Relaxed point defects in HfTaB2C (R-3m)

Each is one defect in a periodic cell, named by the atoms that it adds and removes. Nearby atoms may have rearranged, and its site needn't be the most stable one. Unless it was free, the lattice is the bulk crystal's, which may come from another functional.

Cu in place of one Hf atom (B36C18CuHf17Ta18), relaxed in r2SCAN:
90
Lattice="9.4235 0 0 -4.7117 -8.161 0 -17.2763 -6.3474 -12.1142" pbc="T T T"
Hf -12.566 -9.065 -12.112
Hf -15.722 -9.044 -12.112
B -17.274 -13.606 -10.41
B -18.852 -12.701 -10.374
B -15.696 -12.706 -10.371
B -12.567 -12.711 -10.357
B -15.703 -10.883 -10.408
B -12.563 -10.889 -10.405
B -9.42 -10.879 -10.408
B -17.276 -9.968 -10.364
B -14.137 -9.976 -10.373
B -10.99 -9.972 -10.37
B -14.143 -8.161 -10.403
B -10.987 -8.16 -10.4
B -7.856 -8.146 -10.412
B -15.731 -7.251 -10.366
B -12.563 -7.255 -10.371
B -9.401 -7.249 -10.37
B -9.407 -5.461 -10.412
B -6.287 -5.451 -10.397
Ta -14.146 -11.792 -8.731
Ta -10.986 -11.793 -8.734
Ta -7.851 -11.796 -8.736
Ta -12.564 -9.073 -8.725
Ta -9.418 -9.084 -8.725
Ta -6.288 -9.085 -8.728
Ta -7.852 -6.358 -8.698
Ta -11.003 -6.344 -8.726
Ta -4.706 -6.346 -8.732
C -12.566 -10.887 -7.428
C -9.43 -10.884 -7.424
C -6.277 -10.884 -7.42
C -10.995 -8.166 -7.427
C -7.854 -8.169 -7.421
C -4.713 -8.166 -7.428
C -3.142 -5.453 -7.419
C -9.428 -5.444 -7.424
C -6.281 -5.445 -7.425
Hf -10.993 -9.981 -6.051
Hf -7.855 -9.981 -6.056
Hf -4.713 -9.981 -6.056
Hf -9.426 -7.26 -6.056
Hf -6.284 -7.259 -6.056
Hf -3.142 -7.259 -6.054
Hf -7.854 -4.538 -6.058
Hf -4.712 -4.537 -6.056
Hf -1.574 -4.538 -6.061
C -9.427 -9.066 -4.693
C -6.286 -9.074 -4.691
C -3.14 -9.075 -4.688
C -7.855 -6.352 -4.684
C -1.572 -6.352 -4.684
C -4.713 -6.35 -4.687
C -6.29 -3.635 -4.693
C -3.138 -3.636 -4.689
C -0.002 -3.632 -4.685
Ta -7.863 -8.176 -3.385
Ta -4.719 -8.167 -3.414
Ta -1.566 -8.174 -3.382
Ta -6.281 -5.436 -3.381
Ta -3.147 -5.438 -3.379
Ta -0.002 -5.444 -3.387
Ta -4.717 -2.724 -3.376
Ta -1.585 -2.725 -3.387
Ta 1.581 -2.728 -3.386
B -3.151 -7.265 -1.757
B 0.002 -7.258 -1.74
B 3.159 -7.276 -1.746
B -4.716 -6.359 -1.715
B -1.575 -6.351 -1.707
B 1.577 -6.356 -1.71
B -1.568 -4.53 -1.742
B 1.572 -4.535 -1.741
B 4.712 -4.543 -1.739
B -3.139 -3.625 -1.705
B 0 -3.622 -1.712
B 3.139 -3.629 -1.702
B -0.005 -1.793 -1.743
B 3.129 -1.812 -1.741
B 6.29 -1.811 -1.748
B -1.554 -0.903 -1.7
B 1.547 -0.904 -1.7
B 4.712 -0.907 -1.704
Cu -4.458 -7.75 -0.001
Hf 3.146 -5.454 0.001
Hf -3.126 -5.418 0.001
Hf 0.006 -5.441 0
Hf -1.554 -2.694 0.001
Hf 3.133 -0.004 0.001
Hf 6.313 -0.003 0

Cu in place of one Ta atom (B36C18CuHf18Ta17), relaxed in r2SCAN:
90
Lattice="9.4235 0 0 -4.7117 -8.161 0 -17.2763 -6.3474 -12.1142" pbc="T T T"
B -17.276 -13.601 -10.419
B -14.126 -13.607 -10.405
B -11.004 -13.607 -10.402
B -18.853 -12.698 -10.395
B -15.7 -12.698 -10.394
B -12.565 -12.719 -10.365
B -15.706 -10.882 -10.419
B -12.564 -10.889 -10.414
B -9.422 -10.882 -10.419
B -17.277 -9.968 -10.395
B -14.135 -9.975 -10.38
B -10.994 -9.975 -10.38
B -14.142 -8.157 -10.413
B -10.987 -8.158 -10.414
B -7.854 -8.15 -10.402
B -12.564 -7.254 -10.38
B -15.727 -7.242 -10.367
B -9.402 -7.242 -10.365
Ta -14.148 -11.807 -8.727
Ta -10.98 -11.805 -8.729
Ta -7.851 -11.789 -8.736
Ta -12.564 -9.068 -8.742
Ta -9.402 -9.071 -8.729
Ta -6.304 -9.069 -8.726
Ta -10.984 -6.327 -8.727
Ta -4.721 -6.328 -8.726
Cu -7.851 -6.348 -8.211
C -12.566 -10.885 -7.438
C -9.419 -10.884 -7.422
C -6.286 -10.884 -7.423
C -10.992 -8.158 -7.438
C -7.852 -8.225 -7.414
C -4.716 -8.159 -7.436
C -9.478 -5.409 -7.413
C -6.226 -5.41 -7.414
C -3.14 -5.437 -7.423
Hf -10.993 -9.975 -6.072
Hf -7.854 -9.984 -6.056
Hf -4.712 -9.975 -6.069
Hf -9.423 -7.255 -6.085
Hf -6.281 -7.255 -6.082
Hf -3.141 -7.254 -6.069
Hf -7.852 -4.534 -6.085
Hf -4.704 -4.529 -6.056
Hf -1.578 -4.529 -6.053
C -9.427 -9.066 -4.694
C -6.281 -9.068 -4.691
C -3.14 -9.068 -4.697
C -1.571 -6.35 -4.689
C -7.852 -6.348 -4.693
C -4.711 -6.349 -4.691
C -6.285 -3.625 -4.694
C -3.141 -3.627 -4.677
C 0.002 -3.625 -4.689
Ta -7.855 -8.161 -3.389
Ta -4.713 -8.16 -3.381
Ta -1.57 -8.162 -3.392
Ta -6.283 -5.439 -3.389
Ta -3.144 -5.442 -3.382
Ta 0.002 -5.442 -3.386
Ta -4.714 -2.719 -3.382
Ta -1.571 -2.717 -3.382
Ta 1.572 -2.72 -3.392
B 0 -7.253 -1.754
B 3.139 -7.253 -1.751
B -1.569 -4.535 -1.752
B 1.57 -4.534 -1.754
B -3.14 -7.254 -1.749
B -4.713 -6.347 -1.713
B -1.571 -6.347 -1.714
B 1.571 -6.347 -1.714
B 4.712 -4.535 -1.749
B -3.14 -3.628 -1.712
B 0 -3.627 -1.714
B 3.139 -3.629 -1.717
B 0.001 -1.814 -1.749
B 3.14 -1.813 -1.75
B 6.283 -1.813 -1.749
B -1.571 -0.906 -1.713
B 1.571 -0.907 -1.715
B 4.712 -0.904 -1.717
Hf -4.713 -8.16 -0.03
Hf -1.571 -8.164 -0.008
Hf 1.572 -8.165 -0.01
Hf -3.144 -5.441 -0.007
Hf -0.001 -5.44 -0.016
Hf 3.145 -5.44 -0.01
Hf -1.572 -2.718 -0.007
Hf 1.573 -2.718 -0.008
Hf 4.711 -2.72 -0.019

Cu in place of one B atom (B35C18CuHf18Ta18), relaxed in r2SCAN:
90
Lattice="9.4235 0 0 -4.7117 -8.161 0 -17.2763 -6.3474 -12.1142" pbc="T T T"
Hf -17.308 -11.767 -12.07
Hf -14.097 -11.767 -12.072
Hf -10.991 -11.785 -12.107
Hf -15.703 -9.056 -12.099
Hf -12.56 -9.067 -12.107
Hf -9.422 -9.067 -12.107
Hf -14.141 -6.351 -12.099
Hf -10.99 -6.386 -12.072
Hf -7.842 -6.351 -12.099
B -17.276 -13.602 -10.406
B -14.129 -13.602 -10.404
B -10.991 -13.601 -10.393
B -18.848 -12.697 -10.362
B -15.702 -12.694 -10.382
B -12.557 -12.697 -10.362
B -15.702 -10.877 -10.406
B -12.56 -10.879 -10.397
B -9.422 -10.879 -10.398
B -17.272 -9.968 -10.362
B -14.132 -9.968 -10.361
B -10.991 -9.973 -10.36
B -14.132 -8.16 -10.395
B -10.991 -8.162 -10.397
B -7.849 -8.159 -10.393
B -15.702 -7.253 -10.366
B -12.566 -7.256 -10.361
B -9.416 -7.255 -10.362
Ta -14.132 -11.789 -8.734
Ta -10.991 -11.786 -8.728
Ta -7.846 -11.789 -8.734
Ta -12.559 -9.068 -8.729
Ta -9.421 -9.067 -8.728
Ta -6.277 -9.065 -8.729
Ta -10.989 -6.345 -8.734
Ta -7.847 -6.348 -8.727
Ta -4.708 -6.349 -8.729
C -12.561 -10.882 -7.427
C -9.419 -10.881 -7.428
C -6.281 -10.881 -7.431
C -10.99 -8.159 -7.427
C -7.851 -8.16 -7.424
C -4.71 -8.159 -7.428
C -9.421 -5.439 -7.427
C -6.28 -5.438 -7.424
C -3.138 -5.437 -7.431
Hf -10.991 -9.973 -6.055
Hf -7.85 -9.975 -6.066
Hf -4.709 -9.973 -6.059
Hf -9.42 -7.251 -6.054
Hf -6.282 -7.252 -6.051
Hf -3.139 -7.253 -6.058
Hf -7.851 -4.534 -6.053
Hf -4.708 -4.531 -6.066
Hf -1.569 -4.532 -6.065
C -9.423 -9.071 -4.697
C -6.277 -9.071 -4.698
C -3.139 -9.066 -4.707
C -7.85 -6.346 -4.677
C -4.704 -6.346 -4.698
C -1.574 -6.345 -4.698
C -6.277 -3.621 -4.697
C -3.139 -3.625 -4.694
C -0.001 -3.62 -4.698
Ta -7.853 -8.208 -3.417
Ta -4.699 -8.166 -3.392
Ta -1.582 -8.164 -3.392
Ta -6.238 -5.412 -3.418
Ta -3.141 -5.435 -3.385
Ta -0.041 -5.414 -3.417
Ta -4.708 -2.719 -3.384
Ta -1.572 -2.718 -3.385
Ta 1.57 -2.704 -3.392
B -6.172 -7.315 -1.757
B -0.105 -7.315 -1.757
B 1.573 -4.407 -1.757
B -3.139 -7.247 -1.743
B -4.687 -6.355 -1.708
B -1.591 -6.355 -1.708
Cu 1.572 -6.345 -1.698
B -1.564 -4.534 -1.741
B 4.709 -4.535 -1.74
B -3.138 -3.625 -1.707
B 0 -3.601 -1.708
B 3.147 -3.6 -1.707
B -0.001 -1.814 -1.743
B 3.148 -1.814 -1.743
B 6.285 -1.807 -1.74
B -1.549 -0.92 -1.708
B 1.573 -0.905 -1.708
B 4.694 -0.92 -1.707

Cu in place of one C atom (B36C17CuHf18Ta18), relaxed in r2SCAN:
90
Lattice="9.4235 0 0 -4.7117 -8.161 0 -17.2763 -6.3474 -12.1142" pbc="T T T"
Hf -17.272 -11.79 -12.109
Hf -10.994 -11.789 -12.101
Hf -15.705 -9.065 -12.106
Hf -12.566 -9.067 -12.103
Hf -9.423 -9.067 -12.101
Hf -14.137 -6.349 -12.106
Hf -7.851 -6.348 -12.109
B -17.275 -13.599 -10.406
B -14.136 -13.601 -10.406
B -10.995 -13.601 -10.409
B -18.843 -12.695 -10.38
B -15.707 -12.694 -10.384
B -12.567 -12.697 -10.377
B -15.707 -10.884 -10.406
B -12.567 -10.885 -10.403
B -9.419 -10.884 -10.406
B -17.274 -9.978 -10.38
B -14.137 -9.976 -10.377
B -10.993 -9.975 -10.375
B -14.137 -8.16 -10.407
B -10.992 -8.157 -10.403
B -7.853 -8.161 -10.409
B -15.707 -7.254 -10.381
B -12.564 -7.252 -10.377
B -9.423 -7.251 -10.377
Ta -14.146 -11.789 -8.747
Ta -10.984 -11.788 -8.746
Ta -7.85 -11.79 -8.735
Ta -12.563 -9.068 -8.726
Ta -9.418 -9.076 -8.746
Ta -6.287 -9.075 -8.749
Ta -10.998 -6.338 -8.747
Ta -7.85 -6.349 -8.743
Ta -4.708 -6.339 -8.749
C -12.564 -10.863 -7.445
C -9.42 -10.883 -7.428
C -6.286 -10.884 -7.429
C -11.009 -8.171 -7.445
C -7.852 -8.171 -7.448
C -4.697 -8.17 -7.446
C -9.432 -5.436 -7.447
C -6.273 -5.436 -7.448
C -3.141 -5.436 -7.429
Hf -9.5 -7.298 -6.168
Hf -6.205 -7.299 -6.167
Hf -7.853 -4.446 -6.168
Hf -7.853 -9.968 -6.051
Hf -4.718 -4.537 -6.051
Hf -1.564 -4.538 -6.052
Hf -10.987 -9.979 -6.033
Hf -4.719 -9.979 -6.035
Hf -3.141 -7.245 -6.035
C -9.426 -9.078 -4.689
C -6.281 -9.079 -4.69
C -3.141 -9.068 -4.683
C -4.701 -6.343 -4.69
C -1.581 -6.344 -4.69
C -6.275 -3.62 -4.689
C -3.14 -3.628 -4.693
C -0.008 -3.62 -4.69
Cu -7.854 -6.347 -4.629
Ta -4.722 -8.155 -3.381
Ta -1.564 -8.156 -3.382
Ta -3.142 -5.445 -3.385
Ta -4.719 -2.716 -3.382
Ta -1.567 -2.717 -3.385
Ta 1.569 -2.729 -3.382
Ta -7.852 -8.311 -3.309
Ta -6.152 -5.366 -3.309
Ta -0.131 -5.365 -3.308
B 1.57 -6.347 -1.77
B -3.142 -7.258 -1.727
B -0.004 -7.256 -1.739
B 3.144 -7.256 -1.739
B -4.698 -6.354 -1.686
B -1.585 -6.355 -1.687
B -1.58 -4.528 -1.717
B 1.571 -4.53 -1.739
B 4.721 -4.528 -1.716
B -3.142 -3.627 -1.698
B -0.001 -3.611 -1.687
B 3.142 -3.612 -1.687
B 0.003 -1.811 -1.727
B 3.137 -1.811 -1.728
B 6.282 -1.825 -1.716
B -1.558 -0.915 -1.686
B 1.571 -0.907 -1.714
B 4.699 -0.915 -1.687
Hf 1.571 -8.157 0
Hf 3.138 -5.442 0
